Relaxed structures: TiGe2 on InGaAs2(110)

The contact is strained to fit the semiconductor's face, in one or more orientations, and the learned potential PET-MAD chose the terminations. DFT then relaxed each cell, with the semiconductor's middle held.

A periodic cell with two interfaces (As24Ga11Ge25In10Ti16), relaxed in r2SCAN:
86
Lattice="0 5.9201 0 -8.3083 0 0 -0.8124 3.0413 36.5684" pbc="T T T"
As -6.231 1.363 1.038
As -2.077 1.363 1.038
Ga -8.308 5.92 1.038
Ga -4.154 5.92 1.038
In -6.231 2.96 3.116
In -2.077 2.96 3.116
As -8.308 4.557 3.116
As -4.154 4.557 3.116
As -6.231 1.363 5.193
As -2.077 1.363 5.193
Ga -8.308 5.92 5.193
Ga -4.154 5.92 5.193
As -4.153 4.495 7.173
In -6.276 2.944 7.331
In -2.057 2.93 7.324
As -8.333 4.601 7.27
Ga -4.15 5.944 9.117
Ga -8.381 6.135 9.238
As -6.203 1.378 9.485
As -2.205 1.56 9.662
As -8.401 4.03 10.677
As -4.292 4.421 11.037
Ti -2.025 5.602 11.506
Ti -6.188 2.845 11.624
Ti -2.682 2.72 12.361
Ti -6.741 5.552 12.475
Ge -4.409 6.705 12.597
Ge -8.448 3.543 13.052
Ge -0.983 6.746 13.539
Ge -5.141 3.706 13.81
Ge -6.797 1.661 14.041
Ge -2.67 4.73 14.048
Ge -3.469 1.696 14.958
Ge -7.667 4.711 15.148
Ti -5.251 5.728 15.348
Ti -1.12 2.744 15.399
Ti -6.013 2.75 16.344
Ti -1.839 5.706 16.345
Ge -3.573 3.771 16.656
Ge -7.783 6.79 16.686
Ge -4.401 6.758 17.602
Ge -8.574 3.776 17.672
Ge -1.908 1.777 18
Ge -6.016 4.721 17.973
Ge -6.844 1.745 18.962
Ge -2.729 4.741 18.989
Ti -4.436 2.802 19.302
Ti -8.637 5.775 19.28
Ti -5.16 5.773 20.208
Ti -1.081 2.792 20.289
Ge -6.947 3.849 20.541
Ge -2.789 6.804 20.614
Ge -7.845 6.759 21.545
Ge -3.635 3.824 21.605
Ge -5.318 1.867 21.871
Ge -1.128 4.709 21.994
Ge -6.057 4.836 22.808
Ge -1.866 7.727 23.004
Ti -7.702 2.849 23.09
Ti -3.708 5.891 23.102
Ti -8.576 5.765 24.118
Ti -4.659 2.97 24.219
Ge -6.168 6.868 24.315
As -2.699 4.623 25.106
Ga -0.923 2.909 25.286
As -6.919 4.047 25.334
As -4.914 7.757 27.014
In -6.972 6.103 27.238
In -3.031 5.987 27.298
As -0.886 7.529 27.342
Ga -4.975 2.98 29.243
Ga -0.798 3.084 29.331
As -7.017 4.421 29.273
As -2.915 4.369 29.331
In -7.044 6.001 31.376
In -2.89 6.001 31.376
As -4.967 7.599 31.376
As -0.812 7.599 31.376
Ga -4.967 3.041 33.453
Ga -0.812 3.041 33.453
As -7.044 4.404 33.453
As -2.89 4.404 33.453
In -7.044 6.001 35.53
In -2.89 6.001 35.53
As -4.967 7.599 35.53
As -0.812 7.599 35.53

A periodic cell with two interfaces (As53Ga25Ge52In24Ti34), relaxed in r2SCAN:
188
Lattice="8.3083 5.9201 0 -8.3083 5.9201 0 -3.4528 -2.311 40.5547" pbc="T T T"
As -2.077 1.363 1.038
Ga -8.308 5.92 1.038
Ga -4.154 5.92 1.038
Ga 0 5.92 1.038
Ga 4.154 5.92 1.038
As -6.231 7.283 1.038
As -2.077 7.283 1.038
As 2.077 7.283 1.038
In -2.077 2.96 3.116
In 2.077 2.96 3.116
As -4.154 4.557 3.116
As 0 4.557 3.116
As 4.154 4.557 3.116
In -2.077 8.88 3.116
In 2.077 8.88 3.116
As 0 10.477 3.116
As -2.077 1.363 5.193
Ga -8.308 5.92 5.193
Ga -4.154 5.92 5.193
Ga 0 5.92 5.193
Ga 4.154 5.92 5.193
As -6.231 7.283 5.193
As -2.077 7.283 5.193
As 2.077 7.283 5.193
As -4.158 4.543 7.235
As 0.012 4.522 7.229
As 0.001 10.468 7.226
In -2.079 2.951 7.286
As 4.151 4.576 7.313
In -2.097 8.886 7.27
In 2.08 8.882 7.253
In 2.101 2.917 7.356
Ga -8.279 5.963 9.24
Ga -4.201 5.926 9.268
Ga 0.016 5.899 9.266
As -2.1 7.235 9.315
As 2.093 7.238 9.287
As -2.035 1.386 9.392
Ga 4.202 5.902 9.44
As -6.217 7.333 9.547
In 2.008 8.91 11.248
As -0.139 10.387 11.187
As 0.24 4.617 11.32
As -4.086 4.533 11.354
In -2.305 8.83 11.385
In -1.834 3.027 11.462
As 4.046 4.703 11.678
In 1.874 2.554 12.096
As 5.368 6.453 13.051
Ga -0.212 -0.08 13.18
Ti -4.147 3.099 13.369
Ga 0.146 5.774 13.543
As -2.085 7.163 13.466
As 1.733 7.896 13.712
Ge -1.058 2.71 14.305
As -5.169 5.387 14.362
Ga 5.299 4.004 14.635
Ti 3.352 6.07 14.636
Ti 1.339 1.446 14.739
Ti -2.612 4.82 14.839
Ti -0.571 8.785 14.85
Ge 2.907 3.436 15.036
Ti -1.489 0.09 15.564
Ti -3.595 7.347 15.723
Ge -3.195 2.109 15.824
Ti -5.658 3.085 15.848
Ti 0.567 4.372 15.774
Ge -7.419 4.934 15.924
Ge -0.966 6.504 16.154
Ge 2.184 6.409 16.886
Ge 0.122 1.977 16.987
Ge -1.993 9.306 17.003
Ge -4.043 5.027 17.07
Ge 4.709 5.461 17.176
Ge -1.548 3.956 17.323
Ge -5.666 7.082 17.285
Ge 0.577 8.396 17.329
Ge 1.895 3.925 18.127
Ge -4.401 2.435 18.25
Ge -8.556 5.404 18.281
Ge -2.31 6.848 18.333
Ti -1.941 1.476 18.547
Ti -6.111 4.448 18.593
Ti 0.179 5.926 18.62
Ti -3.983 8.888 18.659
Ti 3.478 5.825 19.506
Ti 1.394 1.404 19.574
Ti -2.744 4.376 19.619
Ti -0.667 8.825 19.596
Ge -0.225 3.45 19.836
Ge 5.96 4.926 19.845
Ge -4.454 6.383 19.886
Ge 1.838 7.859 19.877
Ge -3.162 1.899 20.847
Ge 2.992 3.377 20.841
Ge -7.334 4.884 20.872
Ge -1.111 6.378 20.884
Ge -4.851 3.866 21.148
Ge -0.668 0.946 21.178
Ge 1.391 5.366 21.161
Ge -2.779 8.343 21.175
Ge -1.521 3.868 22.141
Ge 4.707 5.326 22.14
Ge -5.704 6.804 22.177
Ge 0.569 8.291 22.156
Ti -5.263 1.417 22.426
Ti -9.423 4.383 22.421
Ti -3.218 5.875 22.44
Ti 0.945 2.914 22.479
Ti -1.911 1.365 23.427
Ti -6.073 4.318 23.44
Ti 0.144 5.775 23.465
Ti -4.001 8.744 23.47
Ge -3.614 3.375 23.734
Ge 2.593 4.835 23.777
Ge -1.538 7.792 23.767
Ge -7.786 6.335 23.862
Ge -2.321 -1.114 24.697
Ge -6.496 1.804 24.718
Ge -4.439 6.279 24.748
Ge -0.303 3.276 24.769
Ge -3.956 0.851 24.932
Ge 2.202 2.344 25.041
Ge -8.082 3.798 24.994
Ge -1.892 5.277 25.116
Ge -4.903 3.699 26.029
Ge -2.821 8.282 26.086
Ge 1.321 5.303 26.157
Ti -2.442 2.797 26.325
Ti 3.834 4.385 26.253
Ti -0.362 7.303 26.328
Ti -6.449 5.756 26.428
Ge -0.528 0.881 26.478
Ti -5.226 1.225 27.115
Ti -9.355 4.192 27.135
Ti -3.381 5.713 27.203
Ti 1.128 2.938 27.335
Ge -2.792 0.307 27.541
Ge -6.9 3.287 27.703
Ge -0.982 4.396 27.837
As -4.78 7.98 27.768
As -1.563 6.608 28.684
Ga -3.711 3.241 28.763
As -5.361 5.144 28.866
As 2.628 5.196 28.878
Ti 0.865 7.026 29.01
As -1.731 -0.961 29.407
Ga 4.519 3.626 29.528
As 0.711 2.412 30.909
As -3.451 2.361 31.149
In -5.713 6.54 31.14
As -7.506 2.39 31.178
In -5.43 0.659 31.278
In -1.317 0.841 31.3
In -1.341 6.79 31.416
As -3.595 8.107 31.48
Ga 0.707 3.489 33.16
Ga -7.597 3.65 33.344
Ga -3.486 3.634 33.268
As -1.36 4.934 33.254
As -9.684 5 33.273
As -5.551 4.996 33.262
As 2.745 4.955 33.3
Ga 4.841 3.675 33.386
In -5.53 0.649 35.362
In -1.376 0.649 35.362
As -7.607 2.246 35.362
As -3.453 2.246 35.362
As 0.701 2.246 35.362
In -5.53 6.569 35.362
In -1.376 6.569 35.362
As -3.453 8.166 35.362
Ga -7.607 3.609 37.439
Ga -3.453 3.609 37.439
Ga 0.701 3.609 37.439
Ga 4.855 3.609 37.439
As -9.684 4.972 37.439
As -5.53 4.972 37.439
As -1.376 4.972 37.439
As 2.778 4.972 37.439
In -5.53 0.649 39.516
In -1.376 0.649 39.516
As -7.607 2.246 39.516
As -3.453 2.246 39.516
As 0.701 2.246 39.516
In -5.53 6.569 39.516
In -1.376 6.569 39.516
As -3.453 8.166 39.516

A periodic cell with two interfaces (As39Ga18Ge35In18Ti22), relaxed in r2SCAN:
132
Lattice="0 5.9201 0 -12.4624 0 0 -3.8723 2.5058 38.3411" pbc="T T T"
As -10.385 1.363 1.038
As -6.231 1.363 1.038
As -2.077 1.363 1.038
Ga -12.462 5.92 1.038
Ga -8.308 5.92 1.038
Ga -4.154 5.92 1.038
In -10.385 2.96 3.116
In -6.231 2.96 3.116
In -2.077 2.96 3.116
As -12.462 4.557 3.116
As -8.308 4.557 3.116
As -4.154 4.557 3.116
As -10.385 1.363 5.193
As -6.231 1.363 5.193
As -2.077 1.363 5.193
Ga -12.462 5.92 5.193
Ga -8.308 5.92 5.193
Ga -4.154 5.92 5.193
As -12.481 4.533 7.174
As -8.305 4.502 7.241
In -10.379 2.944 7.29
In -6.245 2.912 7.343
In -2.096 2.957 7.294
As -4.17 4.559 7.307
Ga -12.491 5.992 9.132
As -10.335 1.246 9.297
Ga -4.088 6.043 9.314
As -6.32 1.221 9.408
Ga -8.357 5.663 9.408
As -2.055 1.538 9.501
As -12.271 4.487 10.992
In -10.606 2.473 11.613
As -8.458 4.211 11.57
In -2.011 3.417 11.674
As -4.13 5.387 11.725
In -6.488 2.096 11.885
Ti -6.319 4.844 12.792
Ga -11.431 5.85 12.859
Ti -3.345 1.462 13.142
As -13.633 6.436 13.992
Ti -9.352 4.786 14.127
Ge -5.24 2.886 14.205
Ti -3.213 4.649 14.179
As -7.495 6.584 14.182
Ge -11.132 2.842 14.33
Ge -2.077 2.688 15.286
Ge -4.338 6.584 15.436
Ge -8.422 2.821 15.487
Ti -12.602 4.696 15.546
Ti -6.369 4.693 15.599
Ge -10.511 6.562 15.55
Ti -12.552 1.714 16.632
Ti -6.381 1.707 16.667
Ge -4.246 3.631 16.724
Ge -2.197 5.654 16.749
Ge -8.431 5.652 16.805
Ge -10.568 3.704 16.863
Ti -9.479 1.717 18.003
Ti -3.254 1.668 18.029
Ge -13.66 3.615 18.029
Ge -5.313 5.662 18.014
Ge -7.348 3.646 18.088
Ge -11.584 5.713 18.073
Ti -3.195 4.688 19.228
Ge -11.538 2.702 19.301
Ti -9.468 4.694 19.274
Ge -7.421 6.638 19.303
Ge -5.189 2.74 19.39
Ge -13.685 6.67 19.386
Ge -8.445 2.728 20.555
Ti -6.4 4.648 20.584
Ti -12.614 4.657 20.587
Ge -4.322 6.526 20.634
Ge -10.518 6.624 20.589
Ge -2.292 2.751 20.675
Ti -6.388 1.724 21.7
Ti -12.582 1.715 21.839
Ge -10.533 3.697 21.779
Ge -14.66 5.631 21.87
Ge -8.348 5.668 21.898
Ge -4.941 3.628 22.745
Ti -3.183 1.772 23.035
Ti -9.489 1.683 23.086
Ge -11.613 5.678 23.101
Ge -7.556 3.525 23.15
Ge -13.73 3.631 23.211
Ge -5.255 6.003 23.329
Ge -11.495 2.745 24.229
Ti -9.559 4.643 24.293
Ge -13.821 6.635 24.58
Ti -3.27 4.449 24.686
Ge -7.54 6.142 24.696
Ti -6.125 2.294 24.949
Ge -3.924 6.78 25.455
Ti -12.271 4.712 25.596
As -10.246 6.784 25.578
As -5.419 4.215 26.508
Ga -12.526 2.005 26.567
Ge -8.295 2.256 26.629
As -10.041 4.057 26.823
As -14.334 3.861 26.862
Ga -3.932 2.483 27.3
In -5.941 5.44 28.825
As -12.169 7.06 28.925
In -14.217 5.439 29.004
In -10.04 5.501 29.021
As -7.993 7.108 28.956
As -3.858 6.993 29.237
Ga -12.188 2.488 31.045
As -5.963 3.911 31.008
Ga -8.003 2.505 31.067
As -14.25 3.854 31.084
As -10.102 3.851 31.057
Ga -3.893 2.557 31.162
In -14.258 5.466 33.148
In -10.103 5.466 33.148
In -5.949 5.466 33.148
As -12.181 7.063 33.148
As -8.026 7.063 33.148
As -3.872 7.063 33.148
Ga -12.181 2.506 35.226
Ga -8.026 2.506 35.226
Ga -3.872 2.506 35.226
As -14.258 3.868 35.226
As -10.103 3.868 35.226
As -5.949 3.868 35.226
In -14.258 5.466 37.303
In -10.103 5.466 37.303
In -5.949 5.466 37.303
As -12.181 7.063 37.303
As -8.026 7.063 37.303
As -3.872 7.063 37.303

A periodic cell with two interfaces (As48Ga23Ge55In21Ti34), relaxed in r2SCAN:
181
Lattice="8.3083 5.9201 0 -8.3083 5.9201 0 -5.448 -0.1883 38.3409" pbc="T T T"
Ga -8.308 5.92 1.038
Ga -4.154 5.92 1.038
Ga 0 5.92 1.038
Ga 4.154 5.92 1.038
As -6.231 7.283 1.038
As -2.077 7.283 1.038
As 2.077 7.283 1.038
As 6.231 7.283 1.038
In -2.077 2.96 3.116
In 2.077 2.96 3.116
As -4.154 4.557 3.116
As 0 4.557 3.116
As 4.154 4.557 3.116
In -2.077 8.88 3.116
In 2.077 8.88 3.116
As 0 10.477 3.116
As -2.077 1.363 5.193
Ga -8.308 5.92 5.193
Ga -4.154 5.92 5.193
Ga 0 5.92 5.193
Ga 4.154 5.92 5.193
As -6.231 7.283 5.193
As -2.077 7.283 5.193
As 2.077 7.283 5.193
In 2.08 2.97 7.243
As -4.169 4.525 7.24
As -0.017 4.511 7.178
As 0.041 10.464 7.219
In -2.11 2.908 7.332
As 4.15 4.577 7.276
In -2.059 8.927 7.254
In 2.08 8.801 7.399
Ga 0.025 6.013 9.048
Ga -4.114 6.039 9.169
Ga -8.409 5.826 9.31
As -6.325 7.239 9.325
As -2.037 7.407 9.375
Ga 4.014 5.787 9.466
As -2.33 1.501 9.614
As 2.088 7.407 9.677
In 2.462 3.518 10.783
As 0.057 4.687 11.171
As 0.349 9.892 11.232
As -3.459 3.085 11.375
Ti -0.156 7.337 11.386
Ti -1.776 11.64 11.443
Ge -4.482 5.315 11.475
Ti -6.915 6.173 11.967
Ge 3.808 6.134 12.209
Ge -2.545 7.545 12.16
Ti 2.49 8.327 12.391
Ge -0.519 1.896 12.511
Ti -1.991 4.926 12.636
Ti -3.905 9.618 12.753
Ti 1.569 5.2 13.456
Ge -6.337 8.547 13.551
Ti -0.62 9.618 13.576
Ti -2.714 2.202 13.721
Ti -4.57 6.678 13.666
Ge 5.925 5.58 13.941
Ge -0.08 7.152 13.906
Ge -4.368 4.151 13.991
Ge -7.094 5.682 14.606
Ge -0.827 4.158 14.756
Ge 3.19 7.146 14.776
Ge -2.937 8.597 14.894
Ge 1.552 9.126 15.091
Ge 3.574 4.612 15.166
Ge -2.567 6.076 15.186
Ge -0.604 1.675 15.257
Ge 0.767 6.149 16.143
Ge -5.503 7.656 16.071
Ge -1.277 10.618 16.121
Ge -3.405 3.217 16.197
Ti -3.041 0.688 16.428
Ti 1.115 3.637 16.429
Ti -0.9 8.095 16.439
Ti -5.13 5.148 16.476
Ti -7.88 6.706 17.415
Ti 2.475 8.191 17.418
Ti -1.673 5.217 17.467
Ti -3.752 9.669 17.453
Ge -7.529 4.198 17.748
Ge -1.286 2.715 17.78
Ge 2.87 5.689 17.774
Ge -3.395 7.148 17.761
Ge -4.155 4.267 18.733
Ge -10.399 5.74 18.729
Ge -0.012 7.213 18.731
Ge -6.223 8.703 18.715
Ge -3.819 1.748 19.091
Ge 0.344 4.688 19.074
Ge -5.882 6.178 19.07
Ge -1.721 9.129 19.067
Ge -0.417 1.777 20.034
Ge -6.664 3.26 20.036
Ge 3.754 4.75 20.031
Ge -2.496 6.219 20.055
Ti 1.999 6.673 20.342
Ti -4.191 8.147 20.345
Ti -2.126 3.706 20.364
Ti -8.366 5.188 20.372
Ti -2.81 0.82 21.317
Ti 1.288 3.81 21.327
Ti -4.888 5.28 21.33
Ti -0.777 8.235 21.355
Ge -4.519 2.774 21.668
Ge -0.416 5.718 21.702
Ge -6.622 7.198 21.655
Ge -2.426 10.162 21.712
Ge -1.2 2.844 22.645
Ge -7.347 4.359 22.613
Ge 2.985 5.843 22.599
Ge -3.226 7.293 22.69
Ge -4.982 9.248 22.862
Ge 1.162 7.745 23.037
Ge -9.144 6.233 23.053
Ge -3.027 4.836 23.21
Ge -5.599 6.27 23.848
Ge -3.599 1.801 23.882
Ge 0.412 4.781 24.043
Ti -7.371 8.208 24.222
Ge -1.703 9.202 24.208
Ti -3.336 11.139 24.234
Ti -5.412 3.722 24.346
Ti -1.215 6.7 24.437
Ti -1.952 3.55 25.132
Ti 2.373 6.928 25.118
Ti -4.279 8.268 25.083
Ti -7.872 5.469 25.184
Ge 2.598 4.4 25.339
Ge -7.803 2.953 25.553
As -9.043 7.547 26.196
As -4.088 2.613 26.403
Ga -10.044 5.137 26.699
Ge -5.336 5.172 26.744
As -6.524 7.509 26.668
Ga -1.304 5.396 26.94
Ga 4.087 5.764 26.93
As -3.335 6.8 26.881
As 0.639 6.947 27.027
In -7.356 8.744 28.919
As -5.304 10.442 28.931
In -7.602 2.753 29.049
In -3.422 2.843 29.028
As -9.672 4.313 29.02
In -3.422 8.587 28.958
As -1.229 4.278 29.102
As -5.534 4.371 29.121
As -3.366 1.179 31.049
As -7.54 7.136 31.02
Ga -9.619 5.724 31.055
Ga -1.278 5.723 31.102
Ga 2.9 5.716 31.076
Ga -5.492 5.783 31.132
As -3.375 7.06 31.081
As 0.801 7.061 31.101
In -7.525 2.772 33.148
In -3.371 2.772 33.148
As -9.602 4.369 33.148
As -5.448 4.369 33.148
As -1.294 4.369 33.148
In -7.525 8.692 33.148
In -3.371 8.692 33.148
As -5.448 10.289 33.148
As -3.371 1.174 35.225
Ga -9.602 5.732 35.225
Ga -5.448 5.732 35.225
Ga -1.294 5.732 35.225
Ga 2.86 5.732 35.225
As -7.525 7.094 35.225
As -3.371 7.094 35.225
As 0.783 7.094 35.225
In -7.525 2.772 37.302
In -3.371 2.772 37.302
As -9.602 4.369 37.302
As -5.448 4.369 37.302
As -1.294 4.369 37.302
In -7.525 8.692 37.302
In -3.371 8.692 37.302
As -5.448 10.289 37.302
